Relaxed structures: Fm-3m Pt(100) on Pm-3m YZn(100)

8 cells of Pt(100) on 5 of YZn(100), with [010] along [012]; the film is strained by +0.9% and +0.9% in the plane and −1.5% along its normal. The learned potential PET-MAD placed the film on the substrate, for up to three pairs of terminations. DFT then relaxed up to 6 Å on each side of the interface, with the rest of the substrate held and the rest of the film rigid, and the same atoms of each slab alone.

The interface (Pt48Y20Zn20), relaxed in r2SCAN+rVV10:
88
Lattice="3.5529 7.1059 0 -7.1059 3.5529 0 0 0 38.4" pbc="T T F"
Zn -1.776 1.773 7.127
Zn -5.329 5.325 7.127
Zn -1.776 5.325 7.127
Zn 1.777 5.326 7.127
Zn -1.776 8.879 7.127
Y -3.555 3.548 8.73
Y -0.002 3.548 8.73
Y -3.555 7.101 8.73
Y -0.002 7.101 8.73
Y 3.551 7.101 8.73
Zn -1.774 1.778 10.521
Zn -5.327 5.331 10.521
Zn -1.774 5.331 10.521
Zn 1.779 5.331 10.521
Zn -1.774 8.884 10.521
Y 0 0 12.285
Y -3.553 3.553 12.285
Y 0 3.553 12.285
Y -3.553 7.106 12.285
Y 0 7.106 12.285
Zn -1.776 1.776 14.062
Zn -5.329 5.329 14.062
Zn -1.776 5.329 14.062
Zn 1.776 5.329 14.062
Zn -1.776 8.882 14.062
Y -3.553 7.106 15.7
Y -7.088 3.556 15.813
Y -3.571 3.551 15.812
Y -0.001 3.572 15.813
Y 0.002 7.089 15.814
Zn -1.775 1.778 17.434
Zn -5.282 5.425 17.448
Zn -1.873 5.377 17.449
Zn -1.824 8.788 17.45
Zn 1.873 5.284 17.45
Y 0.134 0.331 19.444
Y -3.686 3.228 19.442
Y -0.327 3.69 19.443
Y 0.328 6.977 19.443
Y -3.552 7.105 19.432
Pt -1.777 1.782 21.105
Pt 1.004 2.598 21.485
Pt -2.592 4.565 21.48
Pt 2.591 6.108 21.485
Pt -1.006 8.074 21.481
Pt -5.328 3.561 21.636
Pt -0.001 5.335 21.636
Pt -3.553 7.113 21.968
Pt -0.082 0.908 23.472
Pt -3.471 2.658 23.471
Pt -0.902 3.478 23.472
Pt 0.901 7.195 23.471
Pt 1.691 4.463 23.616
Pt -4.456 5.252 23.616
Pt -1.692 6.209 23.616
Pt -2.649 8.974 23.616
Pt -1.777 1.783 25.485
Pt 0.866 2.65 25.488
Pt -5.329 3.56 25.501
Pt -2.643 4.426 25.488
Pt 0 5.337 25.501
Pt 2.643 6.247 25.488
Pt -3.553 7.113 25.466
Pt -0.867 8.022 25.488
Pt 0 0.895 27.392
Pt -3.553 2.672 27.392
Pt -0.888 3.56 27.392
Pt 1.777 4.448 27.392
Pt -4.441 5.336 27.392
Pt -1.776 6.225 27.392
Pt 0.888 7.113 27.392
Pt -2.665 8.889 27.392
Pt -1.775 1.783 29.323
Pt 0.889 2.671 29.323
Pt -5.328 3.559 29.323
Pt -2.664 4.447 29.323
Pt 0.001 5.336 29.323
Pt 2.666 6.224 29.323
Pt -3.552 7.112 29.323
Pt -0.887 8.001 29.323
Pt 0 0.897 31.206
Pt -3.553 2.673 31.206
Pt -0.888 3.561 31.206
Pt 1.777 4.45 31.206
Pt -4.441 5.338 31.206
Pt -1.776 6.226 31.206
Pt 0.889 7.114 31.206
Pt -2.664 8.891 31.206

The strained slab of Fm-3m Pt(100) alone (Pt48), relaxed in r2SCAN+rVV10:
48
Lattice="3.5529 7.1059 0 -7.1059 3.5529 0 0 0 23.04" pbc="T T F"
Pt -1.773 1.786 6.791
Pt 0.891 2.675 6.791
Pt -5.326 3.562 6.791
Pt -2.661 4.451 6.791
Pt 0.003 5.34 6.791
Pt 2.668 6.228 6.79
Pt -3.55 7.116 6.79
Pt -0.885 8.004 6.791
Pt 0.003 0.897 8.653
Pt -3.55 2.674 8.653
Pt -0.885 3.562 8.653
Pt 1.779 4.451 8.652
Pt -4.438 5.339 8.652
Pt -1.774 6.227 8.653
Pt 0.891 7.115 8.653
Pt -2.662 8.891 8.653
Pt -1.774 1.785 10.561
Pt 0.891 2.674 10.561
Pt -5.327 3.562 10.561
Pt -2.662 4.45 10.561
Pt 0.002 5.338 10.561
Pt 2.667 6.226 10.561
Pt -3.551 7.114 10.561
Pt -0.886 8.003 10.561
Pt 0.003 0.897 12.483
Pt -3.55 2.673 12.483
Pt -0.886 3.561 12.483
Pt 1.779 4.45 12.483
Pt -4.439 5.338 12.483
Pt -1.774 6.226 12.483
Pt 0.891 7.114 12.483
Pt -2.662 8.891 12.483
Pt -1.773 1.784 14.414
Pt 0.892 2.673 14.414
Pt -5.326 3.561 14.414
Pt -2.661 4.449 14.414
Pt 0.004 5.337 14.414
Pt 2.668 6.226 14.414
Pt -3.549 7.114 14.414
Pt -0.885 8.002 14.414
Pt 0.003 0.898 16.298
Pt -3.55 2.675 16.298
Pt -0.885 3.563 16.298
Pt 1.779 4.451 16.298
Pt -4.438 5.339 16.298
Pt -1.774 6.228 16.298
Pt 0.891 7.116 16.298
Pt -2.662 8.892 16.298

The interface (Pt48Y20Zn20), relaxed in r2SCAN+rVV10:
88
Lattice="3.5529 7.1059 0 -7.1059 3.5529 0 0 0 38.4" pbc="T T F"
Y -3.556 3.548 7.499
Y -0.003 3.548 7.499
Y -3.556 7.101 7.499
Y -0.003 7.101 7.499
Y 3.55 7.101 7.499
Zn -1.778 1.776 9.13
Zn -5.331 5.329 9.13
Zn -1.778 5.329 9.13
Zn 1.775 5.329 9.13
Zn -1.778 8.882 9.13
Y -0.001 0 10.972
Y -3.553 3.553 10.972
Y 0 3.553 10.972
Y -3.553 7.106 10.972
Y 0 7.106 10.972
Zn -1.776 1.776 12.729
Zn -5.329 5.329 12.729
Zn -1.776 5.329 12.729
Zn 1.776 5.329 12.729
Zn -1.776 8.882 12.729
Y 0 0 14.506
Y -3.553 3.553 14.506
Y 0 3.553 14.506
Y -3.553 7.106 14.506
Y 0 7.106 14.506
Zn -1.781 5.388 16.156
Zn -1.466 1.666 16.366
Zn -5.608 5.372 16.424
Zn -2.216 8.831 16.508
Zn 2.098 5.475 16.556
Y -3.502 3.528 17.448
Y -0.063 7.168 17.607
Y -4.053 7.098 18.722
Y -0.266 3.208 18.779
Y -6.435 3.611 18.929
Zn 1.61 6.086 19.496
Zn -2.748 1.902 19.715
Zn -1.305 5.619 19.697
Zn -1.67 8.22 19.703
Zn -3.57 4.528 19.961
Pt -5.549 5.535 20.977
Pt -0.898 0.953 21.088
Pt -3.683 8.99 21.113
Pt 0.785 4.495 21.16
Pt -1.747 3.598 21.344
Pt -0.004 7.168 21.286
Pt -4.646 2.846 21.386
Pt -2.899 6.466 21.413
Pt -2.742 1.875 23.243
Pt -0.057 2.745 23.239
Pt -6.363 3.712 23.249
Pt -3.698 4.605 23.247
Pt -0.956 5.451 23.241
Pt 1.717 6.338 23.227
Pt -4.619 7.269 23.27
Pt -1.904 8.152 23.278
Pt -1.002 1.025 25.187
Pt -4.534 2.806 25.173
Pt -1.885 3.683 25.155
Pt 0.765 4.583 25.19
Pt -5.435 5.463 25.197
Pt -2.762 6.345 25.162
Pt -0.108 7.241 25.17
Pt -3.66 9.019 25.197
Pt -2.772 1.912 27.078
Pt -0.108 2.8 27.078
Pt -6.325 3.688 27.078
Pt -3.661 4.577 27.078
Pt -0.996 5.465 27.078
Pt 1.669 6.353 27.078
Pt -4.549 7.241 27.078
Pt -1.884 8.129 27.078
Pt -0.995 1.023 29.009
Pt -4.548 2.8 29.009
Pt -1.883 3.688 29.009
Pt 0.782 4.576 29.009
Pt -5.436 5.464 29.009
Pt -2.771 6.352 29.009
Pt -0.107 7.241 29.009
Pt -3.66 9.017 29.009
Pt -2.772 1.913 30.892
Pt -0.107 2.801 30.892
Pt -6.325 3.69 30.892
Pt -3.66 4.578 30.892
Pt -0.996 5.466 30.892
Pt 1.669 6.354 30.892
Pt -4.549 7.243 30.892
Pt -1.884 8.131 30.892
